Relaxed structures: MgPSe3 on PtTeSe

In the stack, the two sheets are strained by up to about 3% to share a cell.

The stack (Mg14P14Pt19Se61Te19), relaxed in r2SCAN+rVV10:
127
Lattice="16.8067 0 0 8.4034 14.555 0 0 0 23.6566" pbc="T T F"
Te 12.382 0.515 7.012
Te 5.75 1.28 7.01
Te 15.921 2.041 7.013
Te 9.287 2.811 7.008
Te 2.659 3.572 7.012
Te 12.823 4.336 7.009
Te 6.198 5.108 7.009
Te 16.365 5.867 7.009
Te 9.732 6.636 7.008
Te 19.908 7.405 7.008
Te 13.265 8.166 7.009
Te 6.64 8.939 7.01
Te 16.803 9.704 7.006
Te 10.171 10.468 7.016
Te 20.345 11.242 7.01
Te 13.706 12.002 7.013
Te 23.883 12.77 7.014
Te 17.245 13.539 7.008
Te 10.615 14.299 7.016
Pt 0.001 0 8.42
Pt 10.17 0.768 8.415
Pt 3.54 1.53 8.421
Pt 13.712 2.297 8.42
Pt 7.078 3.065 8.416
Pt 17.253 3.826 8.416
Pt 10.615 4.594 8.416
Pt 3.985 5.363 8.412
Pt 14.152 6.122 8.411
Pt 7.523 6.897 8.414
Pt 17.693 7.659 8.405
Pt 11.057 8.424 8.416
Pt 21.233 9.196 8.409
Pt 14.592 9.956 8.411
Pt 7.961 10.728 8.421
Pt 18.129 11.494 8.407
Pt 11.496 12.256 8.423
Pt 21.671 13.028 8.418
Pt 15.033 13.791 8.414
Se 14.595 0.259 9.72
Se 7.956 1.024 9.716
Se 1.333 1.784 9.72
Se 11.497 2.553 9.721
Se 4.873 3.321 9.717
Se 15.044 4.081 9.714
Se 8.405 4.854 9.719
Se 18.585 5.618 9.702
Se 11.942 6.374 9.714
Se 5.315 7.158 9.706
Se 15.478 7.905 9.701
Se 8.847 8.684 9.719
Se 19.017 9.453 9.696
Se 12.379 10.205 9.715
Se 22.553 10.99 9.714
Se 15.913 11.745 9.705
Se 9.285 12.514 9.724
Se 19.451 13.283 9.71
Se 12.825 14.041 9.722
Se 5.911 0.198 13.205
Se 9.501 0.846 13.218
Se 13.14 1.545 13.212
Se 16.705 2.279 13.217
Se 3.48 2.926 13.207
Se 7.141 3.622 13.209
Se 10.711 4.36 13.208
Se 14.29 5.013 13.212
Se 17.931 5.71 13.24
Se 4.695 6.43 13.235
Se 8.285 7.073 13.213
Se 11.941 7.793 13.219
Se 15.513 8.525 13.229
Se 19.097 9.153 13.245
Se 5.939 9.855 13.211
Se 9.513 10.59 13.209
Se 13.101 11.251 13.223
Se 16.76 11.945 13.227
Se 20.32 12.669 13.223
Se 23.901 13.316 13.21
Se 10.737 14.023 13.211
P 7.516 1.554 13.821
P 18.311 3.637 13.827
P 12.312 5.72 13.824
P 6.31 7.789 13.828
P 17.12 9.875 13.841
P 11.115 11.954 13.822
P 21.923 14.032 13.823
Mg 0.296 0.167 14.915
Mg 11.111 2.253 14.916
Mg 5.112 4.331 14.903
Mg 15.912 6.402 14.917
Mg 9.918 8.48 14.908
Mg 20.721 10.569 14.912
Mg 14.731 12.651 14.904
Mg 3.903 0.858 14.984
Mg 14.726 2.948 14.976
Mg 8.718 5.009 14.986
Mg 19.512 7.1 15.007
Mg 13.514 9.186 14.989
Mg 7.509 11.27 14.985
Mg 18.314 13.335 14.989
P 7.514 1.556 16.042
P 18.314 3.636 16.048
P 12.314 5.717 16.044
P 6.312 7.791 16.047
P 11.115 11.951 16.043
P 21.92 14.032 16.044
P 17.119 9.875 16.057
Se 11.541 0.185 16.663
Se 15.118 0.836 16.664
Se 1.881 1.569 16.664
Se 5.537 2.266 16.659
Se 9.116 2.912 16.666
Se 12.692 3.65 16.659
Se 16.339 4.347 16.669
Se 3.112 4.988 16.667
Se 6.687 5.725 16.666
Se 10.338 6.423 16.665
Se 13.917 7.072 16.665
Se 17.486 7.807 16.672
Se 21.145 8.506 16.669
Se 7.915 9.15 16.66
Se 11.486 9.885 16.663
Se 15.141 10.587 16.667
Se 18.723 11.231 16.672
Se 22.293 11.966 16.666
Se 9.139 12.662 16.665
Se 12.717 13.308 16.662
Se 16.29 14.046 16.667
